Relaxed crystal structures

Cu3SbSe4 (I-42m), relaxed in PBE:
{"group": "I-42m", "cell": {"a": 5.73, "c": 11.399}, "sites": [["Cu", "2a", 0, 0, 0], ["Cu", "4d", 0, 0.5, 0.25], ["Sb", "2b", 0, 0, 0.5], ["Se", "8i", 0.2318, 0.2318, 0.1346]]}

LaSbSe (P4/nmm), relaxed in PBE:
{"group": "P4/nmm", "origin": 2, "cell": {"a": 4.279, "c": 9.29}, "sites": [["Sb", "2a", 0.75, 0.25, 0], ["La", "2c", 0.25, 0.25, 0.2981], ["Se", "2c", 0.25, 0.25, 0.6304]]}

La4SbSe3 (Pm-3m), relaxed in PBE:
{"group": "Pm-3m", "cell": {"a": 6.233}, "sites": [["Sb", "1a", 0, 0, 0], ["Se", "3c", 0, 0.5, 0.5], ["La", "3d", 0.5, 0, 0], ["La", "1b", 0.5, 0.5, 0.5]]}

La4IrSbSe2 (I4/mmm), relaxed in PBE:
{"group": "I4/mmm", "cell": {"a": 6.306, "c": 12.194}, "sites": [["Sb", "2a", 0, 0, 0], ["Ir", "2b", 0, 0, 0.5], ["Se", "4d", 0, 0.5, 0.25], ["La", "4c", 0, 0.5, 0], ["La", "4e", 0, 0, 0.2754]]}

La4SbSe2S (I4/mmm), relaxed in PBE:
{"group": "I4/mmm", "cell": {"a": 6.193, "c": 12.29}, "sites": [["Sb", "2a", 0, 0, 0], ["S", "2b", 0, 0, 0.5], ["Se", "4d", 0, 0.5, 0.25], ["La", "4c", 0, 0.5, 0], ["La", "4e", 0, 0, 0.2605]]}

La2RuSbSe (P4/nmm), relaxed in PBE:
{"group": "P4/nmm", "origin": 2, "cell": {"a": 4.438, "c": 13.551}, "sites": [["Ru", "2a", 0.75, 0.25, 0], ["Sb", "2c", 0.25, 0.25, 0.1116], ["La", "2c", 0.25, 0.25, 0.8341], ["La", "2c", 0.25, 0.25, 0.3897], ["Se", "2c", 0.25, 0.25, 0.6095]]}

PtSbSe (P213), relaxed in PBE:
{"group": "P2_13", "cell": {"a": 6.429}, "sites": [["Pt", "4a", 0.9981, 0.9981, 0.9981], ["Sb", "4a", 0.6247, 0.6247, 0.6247], ["Se", "4a", 0.3809, 0.3809, 0.3809]]}

La3Zr2SbSe2 (P4/mmm), relaxed in PBE:
{"group": "P4/mmm", "cell": {"a": 6.105, "c": 11.791}, "sites": [["Zr", "4j", 0.2512, 0.2512, 0], ["Sb", "2g", 0, 0, 0.1826], ["Se", "2h", 0.5, 0.5, 0.1731], ["La", "4i", 0, 0.5, 0.2508], ["La", "1b", 0, 0, 0.5], ["La", "1d", 0.5, 0.5, 0.5], ["Se", "2e", 0, 0.5, 0.5]]}
